Relaxed surfaces of ZrNiAl (P-62m)

Miller indices refer to the conventional cell with roughly a = 6.9 Å, c = 3.5 Å. A slab's termination, or an adsorbate's site, needn't be the most stable one. Unless it was free, the lattice is the bulk crystal's, which may come from another functional.

A (10-11) slab (18 Al, 18 Ni and 18 Zr atoms), relaxed in r2SCAN with the first 33 atoms held:
54
Lattice="7.7101 0 0 1.5666 12.3177 0 0 0 24.0069" pbc="T T F"
Al 4.662 4.161 6.432
Zr 7.144 5.755 6.693
Zr 4.104 12.06 6.751
Al 2.389 5.923 7.017
Al 7.023 12.122 7.058
Ni 3.934 1.859 7.361
Ni 8.522 7.851 7.378
Ni 4.646 6.187 7.711
Ni 1.605 12.289 7.738
Zr 6.482 2.463 7.76
Zr 3.355 8.669 7.846
Ni 0.761 4.284 8.307
Ni 5.386 10.435 8.258
Al 1.546 1.791 8.416
Al 6.16 7.957 8.377
Zr 8.026 10.119 8.937
Zr 3.368 3.957 8.978
Al 6.183 5.023 9.252
Al 3.111 11.182 9.252
Zr 4.081 0.462 9.525
Zr 1.01 6.62 9.525
Al 6.971 0.584 9.996
Al 3.899 6.743 9.996
Ni 5.422 2.704 10.253
Ni 2.35 8.863 10.253
Ni 1.567 0.781 10.753
Zr 8.019 3.302 10.753
Ni 6.205 6.94 10.753
Zr 4.948 9.461 10.753
Ni 2.35 5.017 11.254
Ni 6.988 11.176 11.254
Al 3.111 2.505 11.51
Al 7.75 8.664 11.51
Zr 4.954 4.768 11.965
Zr 1.873 10.946 11.973
Al 7.789 5.827 12.212
Al 4.736 12 12.278
Zr 5.685 1.295 12.516
Zr 2.581 7.398 12.569
Al 0.799 1.433 13.13
Al 5.429 7.577 13.096
Ni 6.996 3.577 13.226
Ni 3.897 9.674 13.202
Zr 1.909 4.107 13.661
Zr 6.539 10.173 13.747
Ni 3.112 1.63 13.796
Ni 7.794 7.672 13.768
Ni 4.1 5.663 14.117
Ni 8.547 11.85 14.133
Al 1.583 9.409 14.436
Al 4.7 3.25 14.484
Zr 6.573 5.563 14.75
Zr 3.426 11.641 14.786
Al 4.674 0.343 15.029

A (10-11) slab with CH3 added as an adsorbate (18 Al, 1 C, 3 H, 18 Ni and 18 Zr atoms), relaxed in r2SCAN with the first 33 atoms held:
58
Lattice="7.7101 0 0 1.5666 12.3177 0 0 0 24.0069" pbc="T T F"
Al 4.662 4.161 6.432
Zr 7.144 5.755 6.693
Zr 4.104 12.06 6.751
Al 2.389 5.923 7.017
Al 7.023 12.122 7.058
Ni 3.934 1.859 7.361
Ni 8.522 7.851 7.378
Ni 4.646 6.187 7.711
Ni 1.605 12.289 7.738
Zr 6.482 2.463 7.76
Zr 3.355 8.669 7.846
Ni 0.761 4.284 8.307
Ni 5.386 10.435 8.258
Al 1.546 1.791 8.416
Al 6.16 7.957 8.377
Zr 8.026 10.119 8.937
Zr 3.368 3.957 8.978
Al 6.183 5.023 9.252
Al 3.111 11.182 9.252
Zr 4.081 0.462 9.525
Zr 1.01 6.62 9.525
Al 6.971 0.584 9.996
Al 3.899 6.743 9.996
Ni 5.422 2.704 10.253
Ni 2.35 8.863 10.253
Ni 1.567 0.781 10.753
Zr 8.019 3.302 10.753
Ni 6.205 6.94 10.753
Zr 4.948 9.461 10.753
Ni 2.35 5.017 11.254
Ni 6.988 11.176 11.254
Al 3.111 2.505 11.51
Al 7.75 8.664 11.51
Zr 4.933 4.775 11.951
Zr 1.872 10.937 11.965
Al 7.803 5.806 12.199
Al 4.722 11.995 12.278
Zr 5.663 1.256 12.499
Zr 2.578 7.381 12.569
Al 0.771 1.429 13.109
Ni 6.95 3.531 13.129
Al 5.417 7.546 13.124
Ni 3.884 9.67 13.199
Ni 7.782 7.663 13.739
Zr 6.523 10.154 13.741
Ni 3.069 1.623 13.801
Zr 1.859 4.098 13.806
Ni 4.099 5.616 14.091
Ni 8.532 11.843 14.13
Al 4.701 3.231 14.441
Al 1.568 9.4 14.42
Zr 6.751 5.452 14.781
Zr 3.399 11.638 14.782
Al 4.653 0.34 15.018
C 0.832 4.66 16.007
H 1.783 4.215 16.333
H 7.773 4.043 16.515
H 0.842 5.669 16.464

A (10-11) slab with CH3 added as an adsorbate (18 Al, 1 C, 3 H, 18 Ni and 18 Zr atoms), relaxed in r2SCAN with the first 33 atoms held:
58
Lattice="7.7101 0 0 1.5666 12.3177 0 0 0 24.0069" pbc="T T F"
Al 4.662 0.327 6.473
Zr 6.544 5.547 6.734
Zr 3.411 11.627 6.719
Al 4.682 3.222 7.015
Al 1.565 9.39 7.057
Ni 4.079 5.642 7.386
Ni 8.532 11.832 7.376
Ni 3.098 1.6 7.723
Ni 7.775 7.663 7.73
Zr 1.896 4.083 7.843
Zr 6.524 10.163 7.764
Ni 6.979 3.557 8.268
Ni 3.885 9.654 8.301
Al 0.781 1.411 8.388
Al 5.415 7.557 8.411
Zr 2.564 7.378 8.933
Zr 5.666 1.27 8.993
Al 7.75 5.804 9.252
Al 4.678 11.963 9.252
Zr 4.948 4.739 9.525
Zr 1.876 10.898 9.525
Al 3.111 2.505 9.996
Al 7.75 8.664 9.996
Ni 2.35 5.017 10.253
Ni 6.988 11.176 10.253
Ni 1.567 0.781 10.753
Zr 8.019 3.302 10.753
Ni 6.205 6.94 10.753
Zr 4.948 9.461 10.753
Ni 5.422 2.704 11.254
Ni 2.35 8.863 11.254
Al 6.971 0.584 11.51
Al 3.899 6.743 11.51
Zr 4.048 0.509 11.969
Zr 0.993 6.639 11.956
Al 3.083 11.149 12.205
Al 6.114 4.995 12.259
Zr 3.335 3.943 12.526
Zr 8.051 10.112 12.548
Al 1.547 1.765 13.134
Al 6.161 7.964 13.105
Ni 5.434 10.442 13.119
Ni 0.741 4.28 13.198
Zr 6.483 2.452 13.742
Ni 1.585 12.274 13.744
Ni 4.644 6.22 13.81
Zr 3.396 8.724 13.814
Ni 8.52 7.853 14.093
Ni 3.94 1.859 14.165
Al 6.98 12.112 14.408
Al 2.381 5.933 14.456
Zr 7.136 5.769 14.793
Zr 4.031 11.814 14.765
Al 4.654 4.174 15.052
C 3.59 9.9 16.001
H 3.384 8.881 16.359
H 2.779 10.507 16.448
H 4.549 10.162 16.492
